Relaxed point defects in ZrSi (Cmcm)

Each is one defect in a periodic cell, named by the atoms that it adds and removes. Nearby atoms may have rearranged, and its site needn't be the most stable one. Unless it was free, the lattice is the bulk crystal's, which may come from another functional.

Pb in place of one Zr atom (PbSi24Zr23), relaxed in r2SCAN:
48
Lattice="0 -9.9454 0 5.6522 4.9727 -7.5213 5.6522 -4.9727 7.5213" pbc="T T T"
Pb 5.652 -3.292 -6.581
Si 5.652 -0.57 -6.581
Zr 5.652 -6.376 -4.713
Si 3.708 -4.238 -4.663
Si 7.596 -4.238 -4.663
Zr 3.768 -1.433 -4.714
Zr 7.536 -1.433 -4.714
Si 5.652 0.846 -4.702
Si 5.652 -0.783 -2.85
Si 3.746 -5.769 -2.807
Si 7.559 -5.769 -2.807
Zr 5.652 -3.552 -2.827
Zr 3.781 1.433 -2.847
Zr 7.524 1.433 -2.847
Si 1.944 -9.211 -0.978
Si 5.652 -9.195 -0.962
Si 9.36 -9.211 -0.978
Zr 5.652 -6.43 -0.953
Zr 3.799 -1.471 -0.953
Zr 7.505 -1.471 -0.953
Zr 1.884 -6.406 -0.927
Zr 9.421 -6.406 -0.927
Si 3.77 -4.221 -0.936
Si 7.534 -4.221 -0.936
Zr 3.811 -8.515 0.94
Zr 7.494 -8.515 0.94
Si 3.778 -5.767 0.94
Si 7.527 -5.767 0.94
Zr 1.912 -3.501 0.94
Zr 5.652 -3.542 0.94
Zr 9.393 -3.501 0.94
Si 1.952 -0.799 0.94
Si 5.652 -0.779 0.94
Si 9.353 -0.799 0.94
Zr 3.799 -11.417 2.833
Zr 7.505 -11.417 2.833
Si 5.652 -9.195 2.843
Zr 5.652 -6.43 2.833
Si 3.77 -4.221 2.816
Si 7.534 -4.221 2.816
Si 5.652 -10.729 4.73
Zr 3.781 -8.512 4.728
Zr 7.524 -8.512 4.728
Si 3.746 -5.769 4.688
Si 7.559 -5.769 4.688
Zr 5.652 -3.552 4.708
Si 5.652 -9.099 6.582
Zr 5.652 -6.376 6.593

Pb in place of one Si atom (PbSi23Zr24), relaxed in r2SCAN:
48
Lattice="0 -9.9454 0 5.6522 4.9727 -7.5213 5.6522 -4.9727 7.5213" pbc="T T T"
Zr 5.652 -3.681 -6.581
Pb 5.652 -0.887 -6.581
Zr 5.652 -6.403 -4.72
Si 3.76 -4.198 -4.707
Si 7.544 -4.198 -4.707
Zr 3.675 -1.465 -4.613
Zr 7.629 -1.465 -4.613
Si 5.652 0.868 -4.623
Si 3.798 -5.739 -2.85
Si 7.506 -5.739 -2.85
Zr 5.652 -3.515 -2.828
Si 5.652 -0.767 -2.822
Zr 3.757 1.452 -2.809
Zr 7.548 1.452 -2.809
Zr 1.977 -6.438 -1.028
Zr 9.328 -6.438 -1.028
Si 1.892 -9.171 -0.934
Si 5.652 -9.176 -0.937
Si 9.413 -9.171 -0.934
Zr 5.652 -6.418 -0.943
Si 3.779 -4.201 -0.95
Si 7.525 -4.201 -0.95
Zr 3.772 -1.447 -0.94
Zr 7.533 -1.447 -0.94
Zr 3.774 -8.499 0.94
Zr 7.53 -8.499 0.94
Si 3.772 -5.743 0.94
Si 7.533 -5.743 0.94
Zr 1.92 -3.496 0.94
Zr 5.652 -3.53 0.94
Zr 9.384 -3.496 0.94
Si 1.908 -0.782 0.94
Si 5.652 -0.774 0.94
Si 9.396 -0.782 0.94
Zr 3.772 -11.392 2.821
Zr 7.533 -11.392 2.821
Si 5.652 -9.176 2.817
Zr 5.652 -6.418 2.823
Si 3.779 -4.201 2.83
Si 7.525 -4.201 2.83
Si 5.652 -10.712 4.702
Zr 3.757 -8.494 4.689
Zr 7.548 -8.494 4.689
Si 3.798 -5.739 4.73
Si 7.506 -5.739 4.73
Zr 5.652 -3.515 4.708
Si 5.652 -9.077 6.504
Zr 5.652 -6.403 6.6
